Relaxed structures from a DFT study of W on Al's site in ScAl7N8 (Cm)

They can include metastable forms and reference structures, such as a clean host or a free molecule. Learned potentials proposed many of the starting structures, and made any amorphous part.

A periodic cell (Al27N32Sc4W, charge +3), relaxed in r2SCAN:
64
Lattice="-5.0116 6.3218 5.4805 5.0116 6.3218 -5.4805 -5.0257 6.3218 -5.484" pbc="T T T"
Al 0.055 10.965 -8.268
N -0.647 9.483 -7.418
Al -2.506 9.395 -7.289
W -2.488 12.645 -7.32
N -0.596 12.644 -7.309
Al 0.013 6.323 -5.466
N 1.969 6.323 -5.466
Al -4.999 9.486 -5.466
N -3.047 9.479 -5.467
Sc 0 9.487 -5.485
N 2.066 9.493 -5.488
N -2.935 12.645 -5.511
Al -4.999 15.804 -5.465
N -3.046 15.81 -5.467
Al 2.571 7.922 -4.635
N -0.581 7.815 -4.499
Al -2.467 7.875 -4.549
N -5.611 7.99 -4.506
N -5.6 10.964 -4.49
Al -2.459 10.997 -4.485
N -0.603 11.16 -4.5
N -5.6 14.326 -4.49
Al -2.459 14.292 -4.485
N -5.612 17.299 -4.506
Al -4.956 8.003 -2.787
N -3.077 4.735 -2.727
Al -0.066 4.739 -2.743
N 1.947 4.759 -2.719
N -3.077 7.91 -2.727
Al -0.067 7.906 -2.743
N 1.948 7.885 -2.719
N -3.091 11.049 -2.72
Al -4.996 11.058 -2.727
Al 0.019 11.091 -2.729
Al -4.997 14.232 -2.727
N -3.091 14.241 -2.72
N -0.594 6.323 -1.93
N -5.659 9.484 -1.937
N -0.638 12.645 -1.937
Al -2.442 3.161 -1.824
N -0.52 3.161 -1.829
Al -2.506 6.323 -1.844
Al -2.442 9.485 -1.824
N -0.521 9.484 -1.829
Al -7.517 9.571 -1.809
Al -7.456 12.645 -1.839
N -5.546 12.645 -1.828
Al -2.515 12.645 -1.849
N -3.009 6.323 0.01
Sc -0.077 6.323 0.031
Sc -5.013 9.48 -0.005
N -2.947 9.475 -0.007
Sc -10.016 12.644 -0.022
N -7.952 12.644 -0.014
Al -4.929 6.323 0.115
Al -2.441 11.046 0.845
Al -7.478 11.093 0.932
Al -2.456 4.716 0.951
N -5.614 7.807 0.981
Al -2.456 7.929 0.951
N -5.593 11.152 0.982
N -3.088 4.762 2.744
N -3.088 7.884 2.744
Al -4.992 7.877 2.751

A periodic cell (Al27N32Sc4W, charge +1, atomic moments summing to 1.8 μB), relaxed in r2SCAN:
64
Lattice="-5.0116 6.3218 5.4805 5.0116 6.3218 -5.4805 -5.0257 6.3218 -5.484" pbc="T T T"
Al 0.028 11.032 -8.222
N -0.638 9.484 -7.425
Al -2.506 9.422 -7.32
W -2.617 12.645 -7.338
N -0.534 12.645 -7.283
Al 0.02 6.323 -5.459
N 1.98 6.323 -5.458
Al -4.992 9.489 -5.459
N -3.038 9.492 -5.472
Sc -0.007 9.487 -5.49
N 2.062 9.503 -5.497
Al -4.991 15.8 -5.459
N -3.038 15.797 -5.472
Sc -5.039 12.644 -5.449
N -2.938 12.645 -5.362
Al -2.482 7.883 -4.553
Al 2.569 7.943 -4.604
N -0.605 7.814 -4.511
N -5.6 7.998 -4.498
N -5.61 10.966 -4.491
Al -2.449 11.039 -4.486
N -0.578 11.149 -4.483
N -5.61 14.323 -4.492
Al -2.449 14.251 -4.486
N -5.6 17.292 -4.498
N 1.896 4.645 -2.803
Al -0.028 4.715 -2.762
Al -0.028 7.93 -2.762
N 1.896 8.001 -2.803
N -3.07 4.739 -2.73
Al -4.983 7.935 -2.742
N -3.07 7.906 -2.73
Al -4.989 11.049 -2.735
N -3.084 11.042 -2.707
Al 0.032 11.089 -2.726
Al -4.989 14.241 -2.735
N -3.084 14.247 -2.707
N -0.544 6.323 -1.949
N -5.648 9.484 -1.945
N -0.636 12.644 -1.937
Al -2.446 3.168 -1.825
N -0.532 3.153 -1.821
Al -2.48 6.323 -1.843
Al -7.517 9.545 -1.839
Al -2.445 9.478 -1.825
N -0.532 9.493 -1.821
Al -7.45 12.645 -1.831
N -5.536 12.645 -1.827
Al -2.515 12.645 -1.841
N -3.021 6.323 0.004
Sc -5.019 9.48 -0.009
N -2.95 9.465 -0.016
N -7.971 12.645 -0.014
Al -4.974 6.323 0.057
Al -2.465 4.733 0.942
Al -2.465 7.913 0.942
Al -2.443 11.024 0.876
Al -7.494 11.084 0.928
N -5.59 7.818 0.997
N -5.617 11.154 0.969
N -3.075 4.775 2.752
Al -4.979 7.878 2.755
N -3.075 7.871 2.752
Sc -5.012 6.323 5.473

A periodic cell (Al27N32Sc4W, charge -1), relaxed in r2SCAN:
64
Lattice="-5.0116 6.3218 5.4805 5.0116 6.3218 -5.4805 -5.0257 6.3218 -5.484" pbc="T T T"
Al -0.005 11.074 -8.197
N -0.613 9.48 -7.421
Al -2.483 9.444 -7.337
W -2.942 12.644 -7.287
N -0.558 12.644 -7.273
N 2.003 6.323 -5.464
Al -4.963 9.507 -5.461
N -3.01 9.49 -5.472
Sc 0.013 9.482 -5.485
N 2.08 9.508 -5.503
Sc -4.963 12.645 -5.511
Al -4.963 15.783 -5.461
N -3.009 15.799 -5.472
Al 0.039 6.323 -5.445
N -2.881 12.645 -5.252
Al 2.594 7.952 -4.588
N -0.601 7.815 -4.517
Al -2.471 7.885 -4.546
N -5.571 8.001 -4.506
N -5.596 10.956 -4.489
Al -2.421 11.053 -4.481
N -0.541 11.137 -4.471
Al -2.421 14.237 -4.481
N -5.596 14.334 -4.489
N -5.571 17.288 -4.506
N 1.891 4.565 -2.864
N 1.891 8.081 -2.864
N -3.082 4.735 -2.736
Al 0.02 4.715 -2.749
Al -5.017 7.894 -2.716
N -3.082 7.911 -2.737
Al 0.02 7.93 -2.749
Al -4.967 11.044 -2.749
N -3.062 11.031 -2.693
Al 0.058 11.083 -2.721
Al -4.967 14.245 -2.749
N -3.062 14.258 -2.693
N -0.587 6.323 -2.025
Al -2.481 6.323 -1.852
Al -7.495 9.524 -1.856
N -5.625 9.487 -1.941
N -0.618 12.644 -1.939
N -0.529 3.143 -1.816
Al -2.434 3.181 -1.825
Al -2.434 9.465 -1.825
N -0.529 9.502 -1.816
Al -7.425 12.645 -1.827
N -5.511 12.644 -1.825
Al -2.5 12.645 -1.846
Al -5.009 6.323 0.022
N -3.017 6.323 0.007
Sc -4.999 9.486 -0.005
N -2.931 9.459 -0.022
Sc -10.029 12.644 -0.007
N -7.962 12.645 -0.014
Al -2.439 4.741 0.938
Al -2.439 7.904 0.938
Al -2.418 11.016 0.893
Al -7.482 11.083 0.934
N -5.552 7.83 1.01
N -5.613 11.152 0.964
N -3.049 4.784 2.761
Al -4.953 7.884 2.759
N -3.049 7.862 2.761

A periodic cell (Al27N32Sc4W, charge -3), relaxed in r2SCAN:
64
Lattice="-5.0116 6.3218 5.4805 5.0116 6.3218 -5.4805 -5.0257 6.3218 -5.484" pbc="T T T"
Al 0.005 11.004 -8.231
N -0.601 9.444 -7.393
W -2.97 12.645 -7.372
Al -2.471 9.435 -7.328
N -0.079 12.644 -7.287
Sc -4.997 6.323 -5.479
N -2.931 6.323 -5.477
N 2.031 6.323 -5.476
Al -4.944 9.533 -5.49
N -2.993 9.49 -5.48
N 2.088 9.524 -5.517
Al -4.944 15.757 -5.49
N -2.993 15.8 -5.48
Al 0.068 6.323 -5.41
Sc 0.019 9.471 -5.447
N -2.929 12.645 -5.323
Al 2.606 7.968 -4.601
N -0.571 7.804 -4.488
Al -2.439 7.893 -4.521
N -5.564 8.018 -4.54
N -5.581 10.961 -4.482
Al -2.453 11.073 -4.511
N -0.571 11.142 -4.462
Al -2.452 14.216 -4.511
N -5.581 14.328 -4.482
N -5.564 17.272 -4.54
N 1.99 4.528 -2.878
N 1.991 8.118 -2.878
N -3.138 4.614 -2.801
Al -5.007 7.963 -2.75
N -3.138 8.032 -2.801
Al 0.037 4.962 -2.653
Al 0.037 7.683 -2.653
Al -4.947 11.061 -2.749
N -3.045 11.054 -2.699
Al 0.061 11.055 -2.715
Al -4.947 14.228 -2.749
N -3.045 14.235 -2.699
N -1.129 6.323 -1.967
N -5.612 9.523 -1.913
Al -2.472 12.645 -1.851
N -0.591 12.645 -1.935
Al -2.404 3.19 -1.848
N -0.506 3.171 -1.829
Al -2.925 6.323 -1.838
Al -7.481 9.533 -1.848
Al -2.404 9.455 -1.848
N -0.506 9.475 -1.829
Al -7.417 12.645 -1.811
N -5.503 12.645 -1.809
Sc -0.08 6.322 -0.199
N -2.923 9.444 -0.037
Sc -4.992 9.497 0.034
Al -4.981 6.323 0.076
N -3.066 6.323 0.144
Al -2.405 11 0.879
Al -2.427 4.745 0.956
N -5.583 7.825 1.018
Al -2.427 7.901 0.956
Al -7.45 11.075 0.96
N -5.582 11.164 0.992
N -3.044 4.785 2.779
Al -4.951 7.912 2.765
N -3.044 7.861 2.779

A periodic cell (Al27N32Sc4W, charge -3, atomic moments summing to 1.6 μB), relaxed in r2SCAN:
64
Lattice="-5.0116 6.3218 5.4805 5.0116 6.3218 -5.4805 -5.0257 6.3218 -5.484" pbc="T T T"
Al -0.012 11.022 -8.222
N -0.629 9.463 -7.397
Al -2.505 9.494 -7.333
N -0.107 12.646 -7.27
W -2.909 12.636 -7.109
Sc -5.007 6.324 -5.479
N -2.94 6.322 -5.475
Al -4.956 9.523 -5.468
N -3.007 9.467 -5.465
Sc 0.002 9.473 -5.455
N 2.067 9.524 -5.517
Al -4.957 15.766 -5.468
N -3.006 15.818 -5.467
Al 0.047 6.322 -5.433
N -2.988 12.65 -5.151
Al 2.574 7.947 -4.603
N -0.571 7.798 -4.481
Al -2.443 7.882 -4.519
N -5.589 8.006 -4.53
N -5.607 10.946 -4.468
Al -2.46 11.045 -4.489
N -0.572 11.141 -4.453
Al -2.458 14.249 -4.48
N -5.607 14.343 -4.469
N -5.587 17.284 -4.531
N 1.931 4.56 -2.923
N 1.936 8.078 -2.912
N -3.14 4.636 -2.791
N -3.139 8.01 -2.791
Al -5.022 7.946 -2.742
N -3.065 11.032 -2.681
Al -4.969 11.05 -2.742
Al 0.05 11.061 -2.707
Al -4.971 14.24 -2.742
N -3.067 14.258 -2.677
Al 0.046 4.879 -2.639
Al 0.046 7.764 -2.64
N -1.05 6.322 -2.025
Al -7.515 9.479 -1.854
N -5.64 9.505 -1.915
Al -2.495 12.645 -1.861
N -0.61 12.645 -1.932
Al -2.426 3.196 -1.834
N -0.522 3.162 -1.812
Al -2.869 6.323 -1.848
Al -2.425 9.45 -1.838
N -0.52 9.482 -1.813
Al -7.435 12.645 -1.811
N -5.522 12.645 -1.814
Sc -0.147 6.321 -0.164
N -2.942 9.443 -0.04
Sc -5.006 9.495 0.027
N -3.011 12.645 -0.019
Al -4.974 6.323 0.08
N -3.038 6.323 0.125
Al -2.436 11.02 0.872
Al -2.447 4.728 0.971
N -5.582 7.827 1.027
Al -2.446 7.918 0.972
Al -7.455 11.084 0.961
N -5.585 11.169 0.999
N -3.061 4.775 2.791
Al -4.96 7.907 2.774
N -3.06 7.872 2.791

A periodic cell (Al27N32Sc4W, charge -2, atomic moments summing to 0.8 μB), relaxed in r2SCAN:
64
Lattice="-5.0116 6.3218 5.4805 5.0116 6.3218 -5.4805 -5.0257 6.3218 -5.484" pbc="T T T"
Al 0.023 11.016 -8.228
N -0.615 9.46 -7.411
Al -2.482 9.451 -7.336
W -2.944 12.645 -7.269
N -0.074 12.645 -7.28
Sc -4.994 6.323 -5.478
N -2.925 6.323 -5.48
N 2.015 6.323 -5.476
Al -4.947 9.517 -5.472
N -2.993 9.492 -5.481
Sc 0.014 9.481 -5.467
N 2.082 9.514 -5.507
Al -4.947 15.772 -5.472
N -2.993 15.797 -5.481
Al 0.053 6.323 -5.443
N -2.915 12.645 -5.306
Al 2.593 7.952 -4.598
N -0.56 7.807 -4.496
Al -2.434 7.892 -4.53
N -5.576 8.007 -4.526
N -5.576 10.961 -4.492
Al -2.443 11.057 -4.495
N -0.563 11.146 -4.464
Al -2.443 14.232 -4.495
N -5.576 14.328 -4.492
N -5.576 17.282 -4.526
N 1.94 4.586 -2.865
N 1.94 8.06 -2.865
N -3.113 4.622 -2.795
N -3.113 8.024 -2.795
Al -4.956 11.057 -2.754
Al -4.956 14.232 -2.754
Al 0.001 4.861 -2.66
Al 0.001 7.784 -2.66
Al -4.988 7.951 -2.747
N -3.052 11.054 -2.697
Al 0.061 11.066 -2.717
N -3.052 14.235 -2.697
N -1.042 6.323 -2.03
Al -2.866 6.323 -1.854
Al -7.493 9.517 -1.855
N -5.626 9.508 -1.931
N -0.595 12.644 -1.931
Al -2.416 3.177 -1.838
N -0.51 3.159 -1.817
Al -2.415 9.468 -1.838
N -0.51 9.486 -1.817
Al -7.422 12.644 -1.818
N -5.511 12.645 -1.822
Al -2.479 12.645 -1.846
Sc -0.099 6.323 -0.194
Sc -4.997 9.487 0.013
N -2.929 9.453 -0.027
Al -4.952 6.323 0.073
N -3.022 6.323 0.117
Al -2.419 11.015 0.882
Al -2.423 4.738 0.955
N -5.575 7.822 1.017
Al -2.423 7.908 0.955
Al -7.445 11.075 0.951
N -5.571 11.161 0.985
N -3.047 4.776 2.773
Al -4.951 7.901 2.764
N -3.047 7.869 2.773

A periodic cell (Al27N32Sc4W, atomic moments summing to 0.9 μB), relaxed in r2SCAN:
64
Lattice="-5.0116 6.3218 5.4805 5.0116 6.3218 -5.4805 -5.0257 6.3218 -5.484" pbc="T T T"
Al 0.008 11.061 -8.204
N -0.621 9.477 -7.429
W -2.814 12.644 -7.354
Al -2.488 9.424 -7.32
N -0.57 12.644 -7.271
Sc -5.02 6.323 -5.485
Al 0.029 6.323 -5.456
N 1.992 6.323 -5.451
Al -4.976 9.5 -5.456
N -3.022 9.492 -5.47
Sc 0.012 9.483 -5.494
N 2.08 9.508 -5.495
Sc -4.916 12.644 -5.505
Al -4.975 15.79 -5.455
N -3.021 15.797 -5.47
N -2.842 12.645 -5.29
Al 2.585 7.949 -4.592
N -0.606 7.816 -4.521
Al -2.481 7.885 -4.549
N -5.584 8.002 -4.499
N -5.589 10.979 -4.505
Al -2.415 11.047 -4.478
N -0.54 11.132 -4.47
Al -2.414 14.242 -4.477
N -5.589 14.31 -4.505
N -5.584 17.288 -4.498
N 1.885 4.593 -2.824
Al -0.02 4.705 -2.768
Al -0.021 7.941 -2.769
N 1.885 8.054 -2.823
Al -4.969 11.049 -2.752
Al -4.969 14.24 -2.752
N -3.074 4.739 -2.729
Al -5.004 7.906 -2.724
N -3.074 7.907 -2.729
N -3.065 11.039 -2.695
Al 0.056 11.087 -2.718
N -3.065 14.251 -2.695
N -0.551 6.323 -2.002
N -5.632 9.49 -1.948
N -0.62 12.645 -1.934
N -0.529 3.147 -1.816
Al -2.438 3.173 -1.822
Al -2.473 6.323 -1.844
Al -7.499 9.544 -1.839
Al -2.438 9.473 -1.822
N -0.529 9.499 -1.815
Al -7.429 12.645 -1.826
N -5.517 12.644 -1.829
Al -2.501 12.645 -1.839
Al -5.005 6.322 0.043
N -3.026 6.323 0
Sc -4.999 9.484 -0.013
N -2.931 9.459 -0.014
N -7.967 12.644 -0.013
Al -2.441 4.749 0.936
Al -2.441 7.897 0.936
Al -2.427 11.018 0.888
Al -7.492 11.082 0.932
N -5.551 7.835 1.011
N -5.617 11.151 0.96
N -3.051 4.782 2.757
Al -4.955 7.881 2.762
N -3.051 7.864 2.757

A periodic cell (Al27N32Sc4W, atomic moments summing to 2.4 μB), relaxed in r2SCAN:
64
Lattice="-5.0116 6.3218 5.4805 5.0116 6.3218 -5.4805 -5.0257 6.3218 -5.484" pbc="T T T"
Al 0.056 11.029 -8.228
W -2.446 12.645 -7.523
N -0.63 9.485 -7.421
Al -2.509 9.42 -7.308
N -0.406 12.644 -7.261
Al 0.025 6.323 -5.466
Sc 5.004 6.323 -5.476
Al -4.984 9.495 -5.462
N -3.032 9.486 -5.466
Sc 0.016 9.481 -5.483
N 2.083 9.481 -5.482
Sc -4.984 12.644 -5.48
Al -4.983 15.794 -5.461
N -3.031 15.803 -5.466
N -2.924 12.645 -5.395
N -0.605 7.811 -4.513
Al -2.478 7.888 -4.547
Al 2.576 7.888 -4.541
N -5.575 8.014 -4.5
N -5.594 10.978 -4.498
Al -2.448 11.064 -4.514
N -0.566 11.145 -4.479
Al -2.447 14.226 -4.514
N -5.594 14.311 -4.498
N -5.575 17.276 -4.5
N 1.855 4.582 -2.785
Al -0.034 4.719 -2.753
Al -0.034 7.925 -2.752
N 1.855 8.064 -2.785
N -3.051 4.726 -2.724
Al -4.956 7.938 -2.748
N -3.051 7.92 -2.723
Al -4.981 11.05 -2.74
N -3.078 11.041 -2.718
Al 0.038 11.087 -2.722
Al -4.981 14.24 -2.74
N -3.078 14.248 -2.718
N -0.585 6.322 -1.953
N -5.641 9.482 -1.941
Al -2.513 12.645 -1.856
N -0.629 12.645 -1.934
N -0.534 3.145 -1.816
Al -2.438 3.152 -1.815
Al -2.491 6.322 -1.832
Al -7.52 9.548 -1.828
Al -2.437 9.493 -1.815
N -0.533 9.5 -1.816
Al -7.449 12.645 -1.826
N -5.539 12.645 -1.832
N -3.009 6.323 0.023
Sc -4.995 9.486 -0.002
N -2.928 9.486 -0.002
N -7.975 12.645 -0.007
N -3.048 12.645 -0.023
Al -4.95 6.323 0.078
Al -2.447 4.725 0.944
Al -2.447 7.92 0.944
Al -7.49 11.08 0.933
Al -2.436 11.08 0.939
N -5.577 7.822 1.001
N -5.617 11.157 0.967
N -3.067 4.781 2.757
Al -4.973 7.881 2.758
N -3.067 7.864 2.757

A periodic cell (Al27N32Sc4W, charge +2, atomic moments summing to 0.9 μB), relaxed in r2SCAN:
64
Lattice="-5.0116 6.3218 5.4805 5.0116 6.3218 -5.4805 -5.0257 6.3218 -5.484" pbc="T T T"
Al 0.045 11.002 -8.236
N -0.651 9.488 -7.421
Al -2.517 9.426 -7.314
W -2.504 12.645 -7.308
N -0.539 12.645 -7.283
Al 0.019 6.323 -5.464
N 1.977 6.323 -5.469
Al -4.997 9.483 -5.46
N -3.045 9.486 -5.475
Sc -0.006 9.487 -5.488
N 2.063 9.496 -5.493
N -2.918 12.645 -5.456
Al -4.997 15.806 -5.46
N -3.045 15.804 -5.475
Al -2.474 7.879 -4.554
Al 2.569 7.929 -4.616
N -0.592 7.814 -4.505
N -5.603 7.991 -4.496
N -5.603 10.966 -4.491
Al -2.457 11.01 -4.488
N -0.594 11.157 -4.493
N -5.603 14.323 -4.491
Al -2.457 14.279 -4.488
N -5.603 17.299 -4.496
N 1.913 4.736 -2.772
N 1.913 7.909 -2.772
Al -4.966 7.966 -2.755
N -3.071 4.735 -2.732
Al -0.046 4.734 -2.747
N -3.071 7.911 -2.732
Al -0.046 7.912 -2.747
Al -4.999 11.05 -2.727
N -3.092 11.046 -2.717
Al 0.022 11.089 -2.727
Al -4.998 14.24 -2.727
N -3.092 14.244 -2.717
N -0.581 6.323 -1.926
N -5.663 9.48 -1.941
N -0.639 12.645 -1.937
Al -2.443 3.164 -1.826
N -0.526 3.156 -1.822
Al -2.498 6.323 -1.845
Al -7.529 9.541 -1.833
Al -2.443 9.482 -1.826
N -0.527 9.489 -1.823
Al -7.457 12.645 -1.837
N -5.544 12.645 -1.829
Al -2.517 12.645 -1.847
N -3.007 6.323 0.011
Sc -0.046 6.323 0.034
Sc -5.018 9.48 -0.007
N -2.949 9.472 -0.012
N -7.963 12.645 -0.016
Al -4.936 6.323 0.09
Al -2.459 4.72 0.947
Al -2.459 7.926 0.947
Al -2.443 11.038 0.865
Al -7.485 11.089 0.927
N -5.605 7.81 0.988
N -5.604 11.153 0.976
N -3.085 4.763 2.746
N -3.085 7.883 2.746
Al -4.99 7.878 2.753
Sc -5.002 6.323 5.467

A periodic cell (Al27N32Sc4W, charge -4, atomic moments summing to 0.6 μB), relaxed in r2SCAN:
64
Lattice="-5.0116 6.3218 5.4805 5.0116 6.3218 -5.4805 -5.0257 6.3218 -5.484" pbc="T T T"
Sc -0.021 12.645 -10.953
Al -0.014 11.008 -8.223
N -0.593 9.437 -7.379
W -2.95 12.644 -7.437
Al -2.468 9.413 -7.315
N -0.084 12.645 -7.27
N -2.955 6.323 -5.471
Al -4.956 9.535 -5.491
N -3.003 9.479 -5.473
N 2.106 9.502 -5.516
Al -4.956 15.755 -5.492
N -3.003 15.81 -5.473
Al 0.077 6.323 -5.403
Sc 0.045 9.457 -5.433
N -2.898 12.645 -5.347
N -0.592 7.8 -4.499
Al -2.453 7.891 -4.513
Al 2.601 7.903 -4.546
N -5.558 8.028 -4.536
N -5.577 10.974 -4.485
Al -2.447 11.077 -4.536
N -0.559 11.132 -4.46
Al -2.447 14.213 -4.536
N -5.577 14.315 -4.485
N -5.557 17.261 -4.536
N 1.954 4.423 -2.884
N 1.954 8.222 -2.883
N -3.149 4.619 -2.788
N -3.149 8.027 -2.788
Al -4.946 11.064 -2.751
Al -4.946 14.225 -2.751
Al 0.074 4.975 -2.675
Al 0.074 7.67 -2.675
Al -5.025 7.959 -2.742
N -3.046 11.047 -2.726
Al 0.065 11.048 -2.709
N -3.046 14.242 -2.726
N -1.116 6.323 -1.961
N -5.605 9.531 -1.898
Al -2.474 12.645 -1.889
N -0.591 12.645 -1.947
Al -2.406 3.185 -1.845
N -0.514 3.169 -1.825
Al -2.915 6.323 -1.825
Al -2.406 9.461 -1.845
N -0.515 9.476 -1.826
Al -7.48 9.554 -1.835
Al -7.421 12.645 -1.801
N -5.509 12.645 -1.809
Sc -0.044 6.323 -0.211
N -2.998 12.645 -0.072
Sc -4.966 9.51 0.047
N -2.905 9.466 -0.035
Al -4.984 6.323 0.086
N -3.068 6.323 0.154
Al -2.411 11.065 0.934
Al -2.424 4.731 0.961
N -5.571 7.836 1.021
Al -2.424 7.914 0.961
Al -7.465 11.076 0.968
N -5.604 11.168 0.982
N -3.041 4.803 2.788
N -3.041 7.843 2.788
Al -4.946 7.92 2.771

A periodic cell (Al27N32Sc4W, charge -4, atomic moments summing to 2.1 μB), relaxed in r2SCAN:
64
Lattice="-5.0116 6.3218 5.4805 5.0116 6.3218 -5.4805 -5.0257 6.3218 -5.484" pbc="T T T"
Al -0.014 11.018 -8.231
N -0.609 9.454 -7.406
Al -2.492 9.555 -7.319
N -0.107 12.645 -7.286
Al -2.492 15.735 -7.319
W -2.87 12.644 -7.133
N -2.925 6.323 -5.482
Al -4.935 9.532 -5.486
Sc 0.013 9.466 -5.461
N 2.081 9.529 -5.541
Al -4.935 15.758 -5.486
Al 0.066 6.323 -5.44
N -2.998 9.429 -5.45
N -2.998 15.86 -5.449
N -2.995 12.645 -5.096
Al 2.591 7.947 -4.636
N -0.557 7.79 -4.482
Al -2.427 7.869 -4.515
N -5.573 8.005 -4.55
N -5.597 10.951 -4.488
Al -2.447 11.039 -4.538
N -0.547 11.133 -4.459
N -5.597 14.339 -4.488
Al -2.447 14.25 -4.538
N -5.573 17.284 -4.55
N 1.942 4.566 -2.965
N 1.942 8.08 -2.964
N -3.14 4.644 -2.794
Al -5.026 7.95 -2.75
N -3.14 8.001 -2.794
Al -4.952 11.051 -2.763
Al -4.952 14.238 -2.763
N -3.05 11.018 -2.697
Al 0.072 11.054 -2.714
N -3.05 14.271 -2.697
Al 0.079 4.897 -2.623
Al 0.079 7.749 -2.623
N -1.057 6.323 -2.021
N -0.593 12.645 -1.951
Al -2.413 3.199 -1.856
Al -2.413 9.446 -1.856
N -5.621 9.514 -1.925
Al -2.481 12.644 -1.906
N -0.511 3.163 -1.826
Al -2.872 6.323 -1.842
N -0.511 9.482 -1.827
Al -7.42 12.645 -1.818
N -5.504 12.645 -1.825
Sc -0.077 6.323 -0.189
N -2.931 9.439 -0.061
N -2.993 12.645 -0.057
Sc -4.999 9.501 0.019
Sc -10.004 12.644 -0.016
Al -4.983 6.323 0.069
N -3.038 6.323 0.134
Al -2.42 11.02 0.844
Al -2.436 4.72 0.973
N -5.559 7.835 1.022
Al -2.436 7.925 0.973
Al -7.438 11.099 0.966
N -5.569 11.177 0.999
N -3.04 4.761 2.799
Al -4.939 7.914 2.767
N -3.04 7.885 2.799

A periodic cell (Al27N32Sc4W, charge +3), relaxed in r2SCAN:
64
Lattice="-5.0116 6.3218 5.4805 5.0116 6.3218 -5.4805 -5.0257 6.3218 -5.484" pbc="T T T"
Al 0.018 11.064 -8.208
N -0.633 9.494 -7.41
Al -2.519 9.475 -7.323
Al -2.437 12.642 -7.3
N -0.528 12.642 -7.297
W -0.038 6.319 -5.476
N 1.862 6.319 -5.464
Al -4.996 9.476 -5.468
N -3.031 9.48 -5.467
Sc -0.012 9.536 -5.487
N 2.048 9.476 -5.485
N -2.977 12.642 -5.492
Al -4.995 15.808 -5.468
N -3.03 15.803 -5.467
Al -2.476 11.089 -4.552
Al -2.476 14.195 -4.552
N -0.583 7.787 -4.474
Al -2.553 7.919 -4.52
N -5.593 7.966 -4.509
Al 2.585 7.985 -4.497
N -5.616 10.957 -4.507
N -0.595 11.164 -4.487
N -5.615 14.327 -4.507
N -5.593 17.318 -4.509
Al -4.966 10.964 -2.789
Al -4.966 14.321 -2.789
N -3.08 4.723 -2.725
N 1.941 4.752 -2.728
Al -4.994 7.898 -2.728
N -3.08 7.917 -2.725
N 1.941 7.888 -2.728
N -3.084 11.048 -2.73
Al 0.023 11.081 -2.733
N -3.084 14.236 -2.73
Al 0.06 4.745 -2.642
Al 0.06 7.895 -2.642
N -0.631 6.32 -1.957
N -5.645 9.469 -1.929
Al -7.527 12.642 -1.877
Al -2.489 12.642 -1.924
N -0.63 12.642 -1.905
Al -2.441 3.158 -1.826
N -0.526 3.153 -1.827
Al -2.521 6.32 -1.839
Al -7.531 9.487 -1.842
Al -2.441 9.483 -1.827
N -0.527 9.488 -1.827
N -5.552 12.642 -1.847
Al -4.979 6.321 0.028
N -3.028 6.32 0.012
Sc -0.02 6.32 0.002
Sc -5.024 9.426 -0.007
N -2.963 9.486 -0.004
Sc -9.959 12.641 -0.012
N -7.847 12.642 -0.006
Al -2.471 4.733 0.937
Al -2.471 7.907 0.937
N -5.606 7.799 0.994
Al -7.564 11.043 0.96
Al -2.427 10.978 0.983
N -5.595 11.175 1.006
Al -4.989 7.881 2.748
N -3.076 4.75 2.753
N -3.076 7.89 2.754

A periodic cell (Al27N32Sc4W, charge +1, atomic moments summing to 1.8 μB), relaxed in r2SCAN:
64
Lattice="-5.0116 6.3218 5.4805 5.0116 6.3218 -5.4805 -5.0257 6.3218 -5.484" pbc="T T T"
Al 0.001 11.056 -8.211
N -0.634 9.474 -7.422
Al -2.518 9.476 -7.325
Al -2.446 12.642 -7.299
N -0.536 12.642 -7.292
N 1.924 6.32 -5.472
Al -5.009 9.462 -5.464
N -3.055 9.485 -5.471
Sc 0.018 9.536 -5.491
N 2.074 9.473 -5.477
N -2.974 12.642 -5.485
Al -5.009 15.823 -5.465
N -3.055 15.799 -5.471
N -5.593 7.946 -4.511
Al 2.544 7.893 -4.543
Al -2.505 7.959 -4.493
N -5.613 10.945 -4.519
Al -2.476 11.086 -4.547
N -0.595 11.169 -4.491
Al -2.475 14.199 -4.547
N -5.612 14.34 -4.52
N -5.593 17.339 -4.511
N -0.619 7.926 -4.406
Al -4.959 11.003 -2.792
Al -4.959 14.282 -2.792
N -3.102 4.723 -2.709
Al 0.066 4.735 -2.665
N 1.955 4.753 -2.719
Al -5.011 7.906 -2.73
N -3.102 7.917 -2.708
Al 0.065 7.904 -2.667
N 1.954 7.889 -2.719
N -3.067 11.042 -2.733
Al 0.01 11.082 -2.731
N -3.067 14.243 -2.733
N -5.56 12.643 -2.007
N -0.623 6.32 -1.946
N -5.645 9.488 -1.942
Al -7.467 12.642 -1.921
N -0.624 12.642 -1.896
N -0.526 3.147 -1.814
Al -2.436 3.155 -1.819
Al -2.514 6.32 -1.839
Al -7.528 9.487 -1.844
Al -2.435 9.486 -1.819
N -0.526 9.493 -1.814
Al -2.523 12.642 -1.834
Al -4.977 6.32 0.028
N -3.025 6.32 0.017
Sc -0.02 6.32 0.008
Sc -4.994 9.427 -0.011
N -2.937 9.489 0.003
Sc -9.901 12.642 -0.017
N -7.741 12.643 -0.005
W -5.276 12.635 0.004
Al -2.463 4.72 0.941
Al -2.462 7.92 0.941
Al -2.467 11.069 0.937
N -5.606 7.793 0.989
Al -7.516 11.004 0.987
N -5.63 11.033 1.077
Al -5.001 7.88 2.749
N -3.092 4.746 2.75
N -3.092 7.894 2.75
